Relaxed surfaces of TaAl2Cd6 (I4/mmm)

Miller indices refer to the conventional cell with roughly a = 2.9 Å, c = 41.2 Å. A slab's termination, or an adsorbate's site, needn't be the most stable one. Unless it was free, the lattice is the bulk crystal's, which may come from another functional.

A (001) slab (2 Al, 6 Cd and 1 Ta atoms), relaxed in r2SCAN with the first 5 atoms held:
9
Lattice="2.9716 0 0 0 2.9716 0 0 0 32.702" pbc="T T F"
Cd 0 0 12.212
Al 1.486 1.486 14.411
Ta 0 0 16.351
Al 1.486 1.486 18.291
Cd 0 0 20.49
Cd 0 0 7.288
Cd 1.486 1.486 9.792
Cd 1.486 1.486 22.909
Cd 0 0 25.414

A (001) slab with O added as an adsorbate (8 Al, 24 Cd, 1 O and 4 Ta atoms), relaxed in r2SCAN with the first 28 atoms held:
37
Lattice="5.9431 0 0 0 5.9431 0 0 0 32.702" pbc="T T F"
Cd 0 0 6.038
Cd 2.972 0 6.038
Cd 0 2.972 6.038
Cd 2.972 2.972 6.038
Cd 1.486 1.486 8.542
Cd 4.457 1.486 8.542
Cd 1.486 4.457 8.542
Cd 4.457 4.457 8.542
Cd 0 0 10.962
Cd 2.972 0 10.962
Cd 0 2.972 10.962
Cd 2.972 2.972 10.962
Al 1.486 1.486 13.161
Al 4.457 1.486 13.161
Al 1.486 4.457 13.161
Al 4.457 4.457 13.161
Ta 0 0 15.101
Ta 2.972 0 15.101
Ta 0 2.972 15.101
Ta 2.972 2.972 15.101
Al 1.486 1.486 17.041
Al 4.457 1.486 17.041
Al 1.486 4.457 17.041
Al 4.457 4.457 17.041
Cd 0 0 19.24
Cd 2.972 0 19.24
Cd 0 2.972 19.24
Cd 2.972 2.972 19.24
Cd 4.852 4.852 21.733
Cd 5.744 1.95 21.957
Cd 1.95 5.744 21.957
Cd 2.719 2.719 22.127
Cd 4.189 0.937 24.283
Cd 0.937 4.189 24.283
O 2.652 2.652 24.547
Cd 1.065 1.065 24.811
Cd 4.172 4.172 24.98

A (001) slab (8 Al, 24 Cd and 4 Ta atoms), relaxed in r2SCAN with the first 28 atoms held:
36
Lattice="5.9431 0 0 0 5.9431 0 0 0 32.702" pbc="T T F"
Cd 0 0 6.038
Cd 2.972 0 6.038
Cd 0 2.972 6.038
Cd 2.972 2.972 6.038
Cd 1.486 1.486 8.542
Cd 4.457 1.486 8.542
Cd 1.486 4.457 8.542
Cd 4.457 4.457 8.542
Cd 0 0 10.962
Cd 2.972 0 10.962
Cd 0 2.972 10.962
Cd 2.972 2.972 10.962
Al 1.486 1.486 13.161
Al 4.457 1.486 13.161
Al 1.486 4.457 13.161
Al 4.457 4.457 13.161
Ta 0 0 15.101
Ta 2.972 0 15.101
Ta 0 2.972 15.101
Ta 2.972 2.972 15.101
Al 1.486 1.486 17.041
Al 4.457 1.486 17.041
Al 1.486 4.457 17.041
Al 4.457 4.457 17.041
Cd 0 0 19.24
Cd 2.972 0 19.24
Cd 0 2.972 19.24
Cd 2.972 2.972 19.24
Cd 4.701 4.701 21.685
Cd 5.543 1.787 21.934
Cd 1.787 5.543 21.934
Cd 2.526 2.526 22.013
Cd 4.331 0.583 24.471
Cd 0.583 4.331 24.471
Cd 1.37 1.37 24.586
Cd 3.604 3.604 24.649
